Relaxed point defects in KNbSe2 (P63/mmc)

Each is one defect in a periodic cell, named by the atoms that it adds and removes. Nearby atoms may have rearranged, and its site needn't be the most stable one. Unless it was free, the lattice is the bulk crystal's, which may come from another functional.

K in place of one Nb atom (K15Nb13Se28, charge -4), relaxed in r2SCAN+rVV10:
56
Lattice="7.1855 6.2228 0 -1.7964 9.3342 0 0 0 16.1684" pbc="T T T"
K 1.883 3.136 0.015
K -0.015 6.159 0.011
K 3.564 6.287 0.02
K 1.853 9.318 0.023
K 5.372 9.403 0.012
K 3.561 12.416 0.011
K -1.791 9.336 0.224
Se 0.002 2.368 2.288
Se 5.139 5.043 2.314
Se 0.232 8.159 2.31
Se 1.794 5.201 2.376
Se 3.721 8.303 2.416
Se 1.728 11.311 2.41
Se 5.344 11.529 2.405
Nb 1.826 3.225 4.041
Nb 0.071 6.151 4.042
Nb 3.483 6.22 4.042
K 7.177 6.254 4.035
Nb 1.933 9.266 4.041
Nb 5.392 9.508 4.041
Nb 3.456 12.354 4.041
Se 1.794 5.201 5.709
Se 3.72 8.303 5.667
Se 1.728 11.312 5.673
Se 5.343 11.528 5.678
Se 0.002 2.361 5.79
Se 5.146 5.046 5.764
Se 0.227 8.163 5.768
K -1.791 9.336 7.86
K 1.878 3.133 8.068
K -0.016 6.163 8.07
K 3.565 6.285 8.061
K 1.853 9.317 8.055
K 5.373 9.404 8.067
K 3.559 12.417 8.068
Se -0.004 4.132 10.495
Se 3.592 4.159 10.505
Se 1.784 7.246 10.494
Se 5.412 7.255 10.455
Se -0.012 10.353 10.463
Se 3.579 10.364 10.496
Se 5.381 13.495 10.466
Nb 0.005 0.004 12.124
Nb 1.785 3.078 12.124
Nb -0.029 6.221 12.125
Nb 3.631 6.251 12.124
Nb 1.773 9.323 12.125
Nb 5.388 9.305 12.124
Nb 3.609 12.448 12.124
Se 3.593 4.159 13.744
Se -0.004 4.132 13.754
Se 1.784 7.246 13.755
Se 5.412 7.254 13.794
Se -0.013 10.353 13.786
Se 3.58 10.364 13.752
Se 5.381 13.495 13.783

K in place of one Nb atom (K15Nb13Se28, charge -1, atomic moments summing to 0.8 μB), relaxed in r2SCAN+rVV10:
56
Lattice="7.1855 6.2228 0 -1.7964 9.3342 0 0 0 16.1684" pbc="T T T"
K 5.384 15.547 0.197
Se -0.012 2.381 2.3
Se 5.138 5.017 2.334
Se 0.252 8.145 2.321
Se 1.787 5.187 2.369
Se 3.737 8.262 2.425
Se 1.7 11.286 2.42
Se 5.335 11.533 2.409
K 0.002 0.024 4.04
Nb 1.789 3.216 4.04
Nb 0.074 6.16 4.04
Nb 3.503 6.154 4.04
Nb 1.93 9.222 4.04
Nb 5.409 9.513 4.04
Nb 3.428 12.352 4.04
Se 5.138 5.017 5.747
Se 1.787 5.187 5.712
Se 3.737 8.262 5.656
Se 1.7 11.286 5.661
Se 5.334 11.533 5.672
Se -0.012 2.381 5.781
Se 0.252 8.145 5.759
K 5.384 15.547 7.884
K 1.86 3.109 8.102
K -0.023 6.157 8.101
K 3.561 6.256 8.093
K 1.854 9.3 8.096
K 5.368 9.391 8.104
K 3.543 12.395 8.095
Se 0.016 4.13 10.508
Se 3.604 4.152 10.508
Se 1.793 7.248 10.507
Se 5.41 7.249 10.486
Se -0.002 10.35 10.485
Se 3.597 10.364 10.515
Se 5.391 13.486 10.485
Nb 1.809 3.085 12.125
Nb -0.009 6.211 12.125
Nb 3.607 6.223 12.125
Nb -1.792 9.321 12.125
Nb 1.787 9.322 12.125
Nb 5.399 9.312 12.125
Nb 3.604 12.447 12.125
Se 0.016 4.13 13.741
Se 3.604 4.152 13.741
Se 1.793 7.248 13.742
Se 3.597 10.364 13.734
Se 5.41 7.249 13.764
Se -0.003 10.35 13.764
Se 5.391 13.486 13.764
K 1.859 3.11 16.147
K -0.023 6.157 16.148
K 5.369 9.39 16.145
K 3.561 6.256 16.156
K 1.854 9.3 16.153
K 3.543 12.395 16.155

K in place of one Nb atom (K15Nb13Se28, charge -3, atomic moments summing to 0.8 μB), relaxed in r2SCAN+rVV10:
56
Lattice="7.1855 6.2228 0 -1.7964 9.3342 0 0 0 16.1684" pbc="T T T"
K 1.874 3.13 0.018
K -0.016 6.158 0.014
K 3.559 6.283 0.025
K 1.85 9.317 0.024
K 5.371 9.403 0.01
K 3.554 12.415 0.016
K 7.183 6.221 0.235
Se -0.005 2.371 2.292
Se 5.135 5.039 2.329
Se 0.238 8.155 2.316
Se 1.793 5.196 2.377
Se 3.725 8.302 2.414
Se 1.72 11.307 2.407
Se 5.341 11.535 2.403
K -0.002 0.034 4.039
Nb 1.823 3.22 4.041
Nb 0.072 6.147 4.041
Nb 3.48 6.222 4.041
Nb 1.94 9.268 4.041
Nb 5.387 9.516 4.041
Nb 3.448 12.343 4.041
Se 1.793 5.196 5.705
Se 3.725 8.302 5.667
Se 1.72 11.308 5.675
Se 5.341 11.535 5.679
Se -0.005 2.369 5.789
Se 5.136 5.04 5.751
Se 0.237 8.156 5.763
K 7.183 6.221 7.847
K 1.873 3.129 8.064
K -0.016 6.159 8.067
K 3.56 6.282 8.055
K 1.851 9.316 8.056
K 5.371 9.404 8.071
K 3.553 12.415 8.063
Se 0.007 4.135 10.5
Se 3.599 4.161 10.503
Se 1.788 7.253 10.499
Se 5.408 7.256 10.473
Se -0.009 10.358 10.474
Se 3.588 10.37 10.505
Se 5.388 13.493 10.476
Nb 1.8 3.09 12.125
Nb -0.015 6.219 12.125
Nb 3.612 6.238 12.125
Nb -1.793 9.332 12.125
Nb 1.779 9.328 12.125
Nb 5.393 9.316 12.125
Nb 3.605 12.453 12.125
Se 0.008 4.135 13.749
Se 3.599 4.161 13.746
Se 3.588 10.37 13.744
Se 1.788 7.253 13.75
Se 5.408 7.256 13.776
Se -0.009 10.358 13.775
Se 5.388 13.493 13.773

K in place of one Nb atom (K15Nb13Se28, charge +1, atomic moments summing to 0.8 μB), loosely relaxed in r2SCAN+rVV10:
56
Lattice="7.1855 6.2228 0 -1.7964 9.3342 0 0 0 16.1684" pbc="T T T"
K 5.386 15.553 0.154
Se -0.019 2.423 2.312
Se 1.78 5.19 2.342
Se 0.278 8.148 2.34
Se 5.131 4.994 2.353
Se 3.769 8.231 2.441
Se 1.665 11.275 2.439
Se 5.337 11.555 2.418
K 0.003 0.035 4.04
Nb 1.775 3.26 4.04
Nb 3.484 6.09 4.04
Nb 0.098 6.171 4.04
Nb 1.943 9.196 4.041
Nb 5.427 9.536 4.04
Nb 3.411 12.347 4.04
Se 3.769 8.231 5.64
Se 1.665 11.275 5.642
Se 5.131 4.994 5.727
Se 1.78 5.19 5.739
Se 0.278 8.148 5.74
Se 5.337 11.555 5.663
Se -0.019 2.423 5.768
K 5.386 15.552 7.927
K 1.85 3.103 8.144
K -0.027 6.173 8.14
K 3.574 6.248 8.133
K 1.862 9.298 8.13
K 5.366 9.391 8.141
K 3.538 12.392 8.129
Se 0.014 4.132 10.516
Se 3.602 4.151 10.516
Se 1.793 7.246 10.515
Se 5.411 7.251 10.493
Se -0.003 10.347 10.492
Se 3.595 10.365 10.524
Se 5.387 13.487 10.492
Nb 1.808 3.082 12.125
Nb -0.01 6.211 12.125
Nb 3.609 6.222 12.125
Nb -1.792 9.32 12.125
Nb 1.788 9.318 12.125
Nb 5.4 9.313 12.125
Nb 3.603 12.446 12.125
Se 0.014 4.132 13.733
Se 3.602 4.151 13.733
Se 1.793 7.247 13.735
Se 3.595 10.365 13.726
Se 5.411 7.251 13.756
Se -0.003 10.347 13.757
Se 5.387 13.487 13.757
K 1.85 3.103 16.105
K -0.027 6.173 16.11
K 3.573 6.248 16.117
K 1.861 9.298 16.119
K 5.366 9.391 16.108
K 3.539 12.392 16.12

K in place of one Se atom (K15Nb14Se27, charge +1), relaxed in r2SCAN+rVV10:
56
Lattice="7.1855 6.2228 0 -1.7964 9.3342 0 0 0 16.1684" pbc="T T T"
K 0.03 6.221 0.037
K 3.592 6.255 0.04
K 1.774 9.321 0.039
K 3.596 12.444 0.067
K -0.01 2.076 1.63
Se 1.768 5.122 2.447
Se 5.446 5.259 2.439
Se 3.659 8.318 2.447
Se -0.058 8.37 2.448
Se 5.429 11.313 2.437
Se 1.689 11.424 2.438
Nb 3.594 12.445 4.04
Nb -0.007 6.224 4.062
Nb 3.612 6.235 4.067
Nb 1.772 9.355 4.062
Nb -0.006 0.037 4.191
Nb 1.76 3.098 4.181
Nb 5.395 9.321 4.188
Se 1.802 5.206 5.708
Se 5.375 5.158 5.707
Se 0.002 8.279 5.717
Se 3.558 8.301 5.715
Se 1.819 11.426 5.7
Se 5.379 11.432 5.707
Se -0.013 2.078 5.786
K 1.815 3.122 8.123
K 0.015 6.201 8.122
K 3.609 6.241 8.121
K 1.768 9.346 8.119
K 5.368 9.348 8.127
K 3.601 12.445 8.128
K 5.384 15.539 8.125
Se 0.009 4.135 10.524
Se 3.595 4.174 10.502
Se 1.805 7.262 10.509
Se 5.409 7.273 10.522
Se -0.01 10.38 10.523
Se 3.578 10.356 10.502
Se 5.422 13.478 10.501
Nb 1.813 3.117 12.144
Nb 0.026 6.202 12.132
Nb 3.608 6.251 12.131
Nb -1.793 9.319 12.144
Nb 1.771 9.324 12.131
Nb 5.381 9.34 12.142
Nb 3.601 12.446 12.088
Se 3.668 4.191 13.716
Se 3.529 10.414 13.713
Se 5.397 13.408 13.717
Se 0.009 4.139 13.776
Se 1.804 7.262 13.772
Se 5.405 7.274 13.775
Se -0.007 10.377 13.774
K 2.028 3.257 15.969
K 5.149 9.473 15.966
K 5.388 15.288 15.969

K in place of one Se atom (K15Nb14Se27, charge -1), relaxed in r2SCAN+rVV10:
56
Lattice="7.1855 6.2228 0 -1.7964 9.3342 0 0 0 16.1684" pbc="T T T"
K 0.031 6.199 0.082
K 3.593 6.235 0.09
K 1.777 9.319 0.057
K 3.589 12.485 0.1
K -0.189 2.184 1.778
Se 5.487 5.279 2.44
Se 0.008 8.347 2.435
Se 3.649 8.315 2.447
Se 5.401 11.337 2.425
Se 1.751 11.386 2.424
Se 1.777 5.067 2.451
Nb -0.026 6.218 4.07
Nb 3.596 6.229 4.07
Nb 1.804 9.341 4.085
Nb 3.608 12.455 4.055
Nb 1.84 2.986 4.163
Nb -1.668 9.363 4.166
Nb 5.299 9.395 4.216
Se -0.027 2.089 5.733
Se 1.782 5.16 5.687
Se 5.399 5.206 5.694
Se 0.034 8.256 5.738
Se 3.54 8.261 5.736
Se 1.862 11.412 5.736
Se 5.378 11.487 5.74
K 1.798 3.107 8.069
K 0.024 6.19 8.091
K 3.592 6.213 8.067
K -1.795 9.332 8.065
K 1.778 9.345 8.1
K 5.365 9.35 8.066
K 3.599 12.488 8.098
Se 0 4.134 10.513
Se 3.583 4.169 10.493
Se 1.799 7.257 10.498
Se 5.4 7.267 10.504
Se -0.013 10.382 10.502
Se 3.582 10.37 10.487
Se 5.417 13.489 10.491
Nb 1.803 3.114 12.135
Nb 0.016 6.206 12.128
Nb 3.6 6.246 12.123
Nb -1.793 9.327 12.134
Nb 1.772 9.324 12.115
Nb 5.377 9.336 12.134
Nb 3.595 12.458 12.088
Se 3.64 4.185 13.723
Se 3.526 10.42 13.704
Se 5.395 13.43 13.729
Se 0.002 4.138 13.781
Se 1.801 7.257 13.773
Se 5.4 7.267 13.778
Se 0.001 10.371 13.753
K 1.999 3.19 16.038
K -1.746 9.129 16.039
K 5.121 9.481 15.972

Nb in place of one K atom (K13Nb15Se28, charge +2, atomic moments summing to 1.6 μB), loosely relaxed in r2SCAN+rVV10:
56
Lattice="7.1855 6.2228 0 -1.7964 9.3342 0 0 0 16.1684" pbc="T T T"
Se -0.018 2.01 2.276
Se 5.446 5.226 2.263
Se -0.074 8.336 2.26
Se 1.789 5.187 2.379
Se 3.569 8.301 2.369
Se 1.803 11.421 2.37
Se 5.388 11.397 2.368
Nb 1.786 3.099 3.959
Nb -0.018 6.241 3.961
Nb 3.605 6.23 3.96
Nb 7.178 6.229 3.962
Nb 1.764 9.349 3.958
Nb 5.378 9.325 3.967
Nb 3.607 12.467 3.961
Se -0.011 2.069 5.579
Se 1.791 5.186 5.585
Se 5.39 5.191 5.579
Se -0.015 8.301 5.577
Se 3.571 8.297 5.592
Se 1.796 11.416 5.592
Se 5.386 11.404 5.594
K 0 0 8.074
K 1.783 3.107 8.072
K 0.005 6.236 8.073
K 3.603 6.213 8.072
K 1.791 9.344 8.077
K 5.379 9.326 8.077
K 3.604 12.446 8.077
Se 3.591 4.14 10.552
Se 0.003 4.158 10.553
Se 1.818 7.259 10.553
Se 5.407 7.254 10.57
Se -0.002 10.365 10.568
Se 3.599 10.375 10.565
Se 5.398 13.493 10.57
Nb 1.778 3.091 12.185
Nb 0.012 6.242 12.184
Nb 3.624 6.204 12.191
Nb -1.786 9.331 12.184
Nb 1.786 9.321 12.185
Nb 5.41 9.317 12.191
Nb 3.598 12.466 12.191
Se 3.579 4.135 13.783
Se 0.003 4.166 13.78
Se 1.823 7.256 13.781
Se 3.597 10.375 13.771
Se 5.465 7.214 13.894
Se -0.053 10.328 13.89
Se 5.403 13.56 13.889
Nb -1.777 9.326 16.112
K 1.804 3.135 16.163
K 0.026 6.196 16.159
K 3.559 6.218 16.161
K 1.83 9.336 16.153
K 5.371 9.36 16.153
K 3.578 12.42 16.153

Nb in place of one K atom (K13Nb15Se28, charge -2), loosely relaxed in r2SCAN+rVV10:
56
Lattice="7.1855 6.2228 0 -1.7964 9.3342 0 0 0 16.1684" pbc="T T T"
Se -0.006 2.029 2.354
Se 1.797 5.191 2.395
Se 5.44 5.213 2.356
Se -0.047 8.334 2.351
Se 3.575 8.304 2.399
Se 1.805 11.427 2.405
Se 5.396 11.397 2.404
Nb 0.003 0.008 4.023
Nb 1.785 3.109 4.017
Nb -0.002 6.247 4.016
Nb 3.609 6.232 4.016
Nb 1.773 9.345 4.019
Nb 5.392 9.322 4.022
Nb 3.61 12.463 4.023
Se 1.798 5.19 5.647
Se -0.003 2.078 5.659
Se 5.39 5.189 5.655
Se -0.002 8.304 5.659
Se 3.579 8.301 5.657
Se 1.797 11.42 5.656
Se 5.398 11.406 5.657
K 0.002 0.003 8.076
K 1.783 3.114 8.096
K 0.007 6.232 8.09
K 3.603 6.207 8.091
K 1.79 9.349 8.102
K 5.372 9.324 8.1
K 3.607 12.441 8.097
Se 3.584 4.125 10.503
Se -0.019 4.161 10.495
Se 1.814 7.246 10.486
Se 5.408 7.239 10.507
Se -0.019 10.359 10.516
Se 3.585 10.369 10.519
Se 5.392 13.505 10.503
Nb 1.751 3.098 12.135
Nb 3.618 6.2 12.13
Nb 0.009 6.253 12.13
Nb 1.764 9.29 12.14
Nb 5.404 9.31 12.14
Nb 3.601 12.473 12.14
Nb 5.388 15.551 12.175
Se 3.578 4.129 13.756
Se -0.011 4.169 13.761
Se 1.822 7.244 13.777
Se -0.058 10.333 13.829
Se 3.586 10.369 13.752
Se 5.413 13.515 13.848
Se 5.423 7.245 13.852
Nb -1.76 9.347 15.652
K 3.633 12.477 16.149
K 1.765 3.082 16.156
K 3.652 6.215 16.154
K -0.008 6.273 16.162
K 5.407 9.291 16.151
K 1.749 9.351 16.154

Nb in place of one K atom (K13Nb15Se28, charge +1, atomic moments summing to 2.5 μB), loosely relaxed in r2SCAN+rVV10:
56
Lattice="7.1855 6.2228 0 -1.7964 9.3342 0 0 0 16.1684" pbc="T T T"
Nb 0.01 0.026 0.011
Se -0.017 1.999 2.275
Se 5.445 5.233 2.273
Se -0.081 8.348 2.264
Se 1.781 5.189 2.376
Se 3.56 8.304 2.364
Se 1.798 11.426 2.367
Se 5.381 11.397 2.366
Nb 1.784 3.098 3.964
Nb -0.027 6.243 3.965
Nb 3.602 6.234 3.963
Nb 7.174 6.227 3.982
Nb 5.373 9.318 3.966
Nb 1.76 9.356 3.964
Nb 3.604 12.471 3.966
Se -0.017 2.077 5.596
Se 1.784 5.19 5.596
Se 5.381 5.192 5.601
Se -0.015 8.305 5.596
Se 3.568 8.3 5.603
Se 1.79 11.421 5.607
Se 5.378 11.404 5.606
K 0.002 0.001 8.073
K 1.785 3.11 8.066
K 0.003 6.234 8.067
K 3.599 6.216 8.067
K 1.795 9.343 8.072
K 5.379 9.326 8.073
K 3.6 12.442 8.073
Se 3.599 4.138 10.541
Se 0.011 4.153 10.54
Se 1.824 7.255 10.543
Se 5.404 13.481 10.548
Se 5.407 7.254 10.552
Se 0.013 10.364 10.55
Se 3.605 10.366 10.554
Nb 1.785 3.092 12.18
Nb 0.015 6.239 12.178
Nb 3.629 6.202 12.183
Nb -1.781 9.326 12.164
Nb 1.792 9.316 12.184
Nb 5.419 9.317 12.183
Nb 3.603 12.458 12.178
Se 3.591 4.131 13.78
Se 0.01 4.166 13.778
Se 1.83 7.251 13.781
Se 3.61 10.372 13.77
Se 5.479 7.207 13.886
Se -0.064 10.323 13.878
Se 5.402 13.544 13.88
K 1.819 9.346 16.149
K 1.808 3.135 16.162
K 0.011 6.202 16.165
K 3.563 6.22 16.164
K 5.376 9.355 16.152
K 3.578 12.422 16.16

Nb in place of one K atom (K13Nb15Se28, charge -1, atomic moments summing to 3.9 μB), loosely relaxed in r2SCAN+rVV10:
56
Lattice="7.1855 6.2228 0 -1.7964 9.3342 0 0 0 16.1684" pbc="T T T"
K 1.741 3.066 0.029
K 3.665 6.203 0.021
K -0.005 6.286 0.028
K 1.732 9.333 0.025
K 5.418 9.283 0.028
K 3.623 12.502 0.028
Se -0.01 2.031 2.431
Se 1.79 5.188 2.418
Se 5.426 5.211 2.429
Se -0.05 8.326 2.429
Se 3.571 8.3 2.428
Se 1.794 11.423 2.427
Se 5.386 11.401 2.428
Nb 1.78 3.113 4.048
Nb -0.005 6.241 4.047
Nb 3.596 6.222 4.047
Nb 1.773 9.342 4.05
Nb 3.594 12.466 4.049
Nb 7.179 6.229 4.079
Nb 5.387 9.327 4.05
Se -0.008 2.084 5.693
Se 1.789 5.189 5.671
Se 5.376 5.187 5.693
Se -0.004 8.297 5.693
Se 3.575 8.297 5.674
Se 1.791 11.418 5.674
Se 5.385 11.406 5.674
K 0 0.002 8.08
K 1.799 3.112 8.078
K -0.002 6.222 8.076
K 3.593 6.225 8.078
K 1.793 9.348 8.079
K 5.376 9.324 8.077
K 3.607 12.442 8.077
Se 0.002 4.15 10.474
Se 3.601 4.142 10.477
Se 1.81 7.255 10.476
Se 5.404 7.256 10.497
Se 0.004 10.364 10.497
Se 3.601 10.37 10.486
Se 5.397 13.487 10.495
Nb 1.792 3.118 12.104
Nb 0.021 6.22 12.105
Nb 3.595 6.207 12.108
Nb -1.789 9.327 12.142
Nb 1.809 9.314 12.112
Nb 5.402 9.342 12.112
Nb 3.586 12.441 12.112
Se 3.586 4.139 13.741
Se 0.009 4.161 13.742
Se 1.816 7.251 13.748
Se 3.601 10.37 13.749
Se 5.376 7.275 13.757
Se 0.031 10.385 13.755
Se 5.402 13.448 13.76
Nb -1.795 9.329 15.421

Nb in place of one K atom (K13Nb15Se28, charge -3, atomic moments summing to 0.8 μB), loosely relaxed in r2SCAN+rVV10:
56
Lattice="7.1855 6.2228 0 -1.7964 9.3342 0 0 0 16.1684" pbc="T T T"
K 1.74 3.058 0.01
K 3.669 6.203 0
K 0.009 6.267 0.013
K 1.724 9.337 0.003
K 5.415 9.276 0.011
K 3.627 12.491 0.004
Se -0.008 2.029 2.412
Se 1.802 5.193 2.42
Se 5.435 5.216 2.414
Se -0.051 8.341 2.403
Se 3.577 8.307 2.424
Se 1.804 11.432 2.431
Se 5.399 11.403 2.426
Nb 1.774 3.114 4.053
Nb 3.609 6.231 4.052
Nb 7.181 6.231 4.076
Nb 0.001 6.255 4.051
Nb 1.767 9.34 4.055
Nb 5.401 9.326 4.056
Nb 3.615 12.474 4.061
Se -0.005 2.085 5.707
Se 1.798 5.194 5.679
Se 5.385 5.193 5.703
Se 0.001 8.304 5.703
Se 3.581 8.306 5.686
Se 1.798 11.425 5.68
Se 5.401 11.409 5.687
K 1.788 3.112 8.092
K 0.005 6.228 8.09
K 3.599 6.217 8.095
K -1.791 9.336 8.088
K 5.365 9.32 8.101
K 1.788 9.354 8.098
K 3.608 12.441 8.096
Se 3.577 4.13 10.465
Se -0.021 4.155 10.46
Se 1.811 7.249 10.458
Se 5.409 7.241 10.485
Se -0.008 10.362 10.489
Se 3.584 10.373 10.486
Se 5.395 13.494 10.478
Nb 1.752 3.114 12.094
Nb 0.017 6.23 12.099
Nb 3.601 6.194 12.092
Nb -1.784 9.32 12.148
Nb 1.789 9.288 12.108
Nb 5.4 9.328 12.107
Nb 3.584 12.472 12.099
Se 3.566 4.128 13.739
Se -0.01 4.161 13.745
Se 3.589 10.38 13.74
Se 1.819 7.241 13.756
Se 5.39 7.281 13.819
Se 0.008 10.367 13.768
Se 5.423 13.463 13.805
Nb -1.778 9.313 15.382

Nb in place of one Se atom (K14Nb15Se27, charge -1, atomic moments summing to 1.5 μB), relaxed in r2SCAN+rVV10:
56
Lattice="7.1855 6.2228 0 -1.7964 9.3342 0 0 0 16.1684" pbc="T T T"
K -0.02 6.248 0.012
K 3.594 6.266 0.009
K 5.481 9.302 0.047
K 1.76 9.359 0.019
K 3.562 12.398 0.022
Se 5.301 5.141 2.405
Se 1.758 5.277 2.399
Se 3.627 8.316 2.379
Se -0.072 8.399 2.376
Se 1.664 11.412 2.397
Se 5.382 11.42 2.385
Nb 0.566 1.732 2.745
Nb -0.031 6.295 4.04
Nb 3.547 6.264 4.049
Nb 1.784 9.335 4.03
Nb 5.438 9.35 3.969
Nb 3.53 12.417 4.054
Nb 1.975 3.365 4.176
Nb 5.254 15.251 4.17
Se 0.07 2.023 5.51
Se 3.64 8.342 5.637
Se 5.397 11.406 5.645
Se 0.025 8.294 5.729
Se 1.823 11.353 5.722
Se 5.2 5.107 5.785
Se 1.735 5.377 5.782
K 1.796 3.133 8.016
K 7.156 6.245 8.023
K 5.459 9.316 7.986
K -0.081 6.253 8.106
K 3.567 6.295 8.113
K 1.818 9.304 8.073
K 3.605 12.394 8.086
Se 0.007 4.149 10.478
Se 3.595 4.152 10.477
Se 1.784 7.268 10.495
Se 5.401 7.272 10.483
Se 0.003 10.379 10.477
Se 3.605 10.353 10.48
Se 5.378 13.5 10.489
Nb 0.002 0.005 12.114
Nb 1.801 3.114 12.11
Nb -0.007 6.223 12.106
Nb 3.592 6.229 12.103
Nb 1.795 9.338 12.116
Nb 5.395 9.337 12.11
Nb 3.591 12.431 12.104
Se 0 4.162 13.73
Se 3.614 4.163 13.727
Se 1.793 7.263 13.741
Se 5.384 7.271 13.728
Se 0 10.38 13.742
Se 3.603 10.362 13.748
Se 5.382 13.468 13.728
K 1.83 3.237 16.101
K 5.292 15.463 16.097

Nb in place of one Se atom (K14Nb15Se27, charge -3), relaxed in r2SCAN+rVV10:
56
Lattice="7.1855 6.2228 0 -1.7964 9.3342 0 0 0 16.1684" pbc="T T T"
K 0.008 6.174 0.041
K 3.595 6.199 0.016
K 1.764 9.321 0.004
K 3.655 12.474 0.032
K -0.005 0.143 0.076
Se 1.776 5.09 2.38
Se 5.401 5.215 2.38
Se 3.478 8.22 2.4
Se -0.037 8.342 2.368
Se 1.926 11.342 2.4
Se 5.434 11.351 2.401
Nb -0.009 2.938 2.821
Nb -0.008 0.135 3.949
Nb 3.553 6.172 4.05
Nb 0.023 6.261 4.024
Nb 2.144 3.056 4.141
Nb 1.762 9.289 4.075
Nb 3.652 12.447 4.064
Nb 5.009 9.353 4.16
Se -0.025 2.202 5.5
Se 5.43 5.238 5.639
Se 1.801 5.171 5.698
Se -0.086 8.33 5.665
Se 5.422 11.467 5.705
Se 3.426 8.138 5.802
Se 1.974 11.294 5.829
K -0.016 0.113 7.97
K 1.789 3.073 7.989
K 0.031 6.253 8.032
K 5.34 9.338 7.981
K 3.61 6.117 8.078
K 1.74 9.278 8.113
K 3.659 12.51 8.065
Se 0.002 4.138 10.446
Se 3.587 4.126 10.473
Se 1.795 7.239 10.481
Se 5.391 7.265 10.462
Se -0.01 10.382 10.469
Se 3.598 10.368 10.464
Se 5.407 13.509 10.462
Nb 0.005 0.007 12.102
Nb 1.785 3.109 12.11
Nb -0.009 6.198 12.099
Nb 3.595 6.214 12.089
Nb 1.789 9.33 12.094
Nb 5.404 9.341 12.101
Nb 3.611 12.445 12.092
Se 3.615 4.15 13.717
Se 1.797 7.245 13.736
Se 5.386 7.254 13.725
Se 0.001 10.363 13.733
Se 3.576 10.384 13.738
Se 5.401 13.491 13.747
Se -0.006 4.137 13.754
K 1.961 3.073 16.147
K 5.244 9.304 16.148

Nb in place of one Se atom (K14Nb15Se27, charge -2, atomic moments summing to 0.6 μB), relaxed in r2SCAN+rVV10:
56
Lattice="7.1855 6.2228 0 -1.7964 9.3342 0 0 0 16.1684" pbc="T T T"
K 0.005 6.17 0.04
K 3.592 6.197 0.025
K 1.763 9.318 0.005
K 5.249 9.298 0.005
K 3.653 12.477 0.028
K -0.008 0.152 0.082
Se 1.768 5.084 2.376
Se 5.397 5.217 2.373
Se 3.473 8.219 2.398
Se -0.036 8.338 2.361
Se 1.926 11.342 2.386
Se 5.427 11.352 2.397
Nb -0.003 2.936 2.816
Nb -0.007 0.131 3.935
Nb 3.556 6.173 4.043
Nb 0.012 6.256 4.02
Nb 2.149 3.045 4.134
Nb 1.759 9.293 4.068
Nb 3.645 12.456 4.057
Nb 5.008 9.36 4.151
Se -0.027 2.203 5.487
Se 5.43 5.242 5.629
Se 1.795 5.169 5.686
Se -0.087 8.331 5.653
Se 5.415 11.469 5.7
Se 3.426 8.14 5.793
Se 1.977 11.295 5.824
K -0.016 0.112 7.967
K 1.785 3.073 7.989
K 0.034 6.253 8.026
K 5.337 9.342 7.98
K 3.607 6.115 8.07
K 1.742 9.278 8.107
K 3.657 12.516 8.062
Se 0.001 4.143 10.468
Se 3.593 4.126 10.485
Se 1.806 7.241 10.491
Se 5.392 7.264 10.47
Se -0.004 10.377 10.482
Se 3.598 10.376 10.476
Se 5.414 13.504 10.474
Nb 0 0.003 12.108
Nb 1.791 3.107 12.112
Nb 0.003 6.211 12.112
Nb 3.602 6.212 12.104
Nb 1.798 9.324 12.105
Nb 5.391 9.332 12.105
Nb 3.614 12.45 12.104
Se -0.002 4.138 13.746
Se 3.613 4.147 13.728
Se 1.806 7.247 13.74
Se 5.389 7.256 13.732
Se 0.004 10.363 13.728
Se 3.589 10.382 13.729
Se 5.409 13.499 13.748
K 1.928 3.063 16.15

Se in place of one K atom (K13Nb14Se29, charge -1), relaxed in r2SCAN+rVV10:
56
Lattice="7.1855 6.2228 0 -1.7964 9.3342 0 0 0 16.1684" pbc="T T T"
K 1.534 9.354 0
Se 1.802 5.186 2.403
Se 3.576 8.306 2.444
Se 1.816 11.425 2.441
Se 5.404 11.387 2.441
Se 0.005 2.029 2.543
Se 5.44 5.208 2.541
Se -0.024 8.316 2.551
Nb 1.797 3.124 4.068
Nb 0.013 6.222 4.073
Nb 3.594 6.23 4.066
Nb 1.794 9.345 4.086
Nb 5.398 9.33 4.081
Nb 3.61 12.456 4.075
Nb -1.789 9.338 4.167
Se 0.009 2.105 5.743
Se 1.804 5.188 5.681
Se 5.365 5.177 5.74
Se 0.027 8.279 5.746
Se 3.594 8.294 5.694
Se 1.8 11.42 5.691
Se 5.399 11.41 5.694
K 0.002 0.002 8.078
K 1.809 3.137 8.08
K 0.019 6.202 8.079
K 3.569 6.219 8.078
K 1.825 9.341 8.078
K 5.377 9.361 8.078
K 3.585 12.425 8.076
Se 5.366 7.282 10.41
Se 0.03 10.385 10.416
Se 5.385 13.455 10.412
Se 3.595 4.142 10.465
Se -0.004 4.153 10.463
Se 1.802 7.267 10.462
Se 3.592 10.374 10.475
Nb 7.183 6.223 11.989
Nb 1.784 3.105 12.081
Nb -0.003 6.233 12.075
Nb 3.6 6.216 12.07
Nb 1.802 9.333 12.088
Nb 5.381 9.338 12.083
Nb 3.597 12.437 12.087
Se 5.417 7.245 13.604
Se -0.045 10.353 13.614
Se 5.389 13.532 13.612
Se 3.579 4.135 13.714
Se -0.01 4.176 13.713
Se 1.82 7.256 13.711
Se 3.593 10.374 13.752
K 1.648 2.902 16.161
K 3.85 6.205 16.155
K -0.108 6.462 16.161
K 5.502 9.09 16.163
K 3.741 12.653 16.162
Se 5.378 15.545 16.162
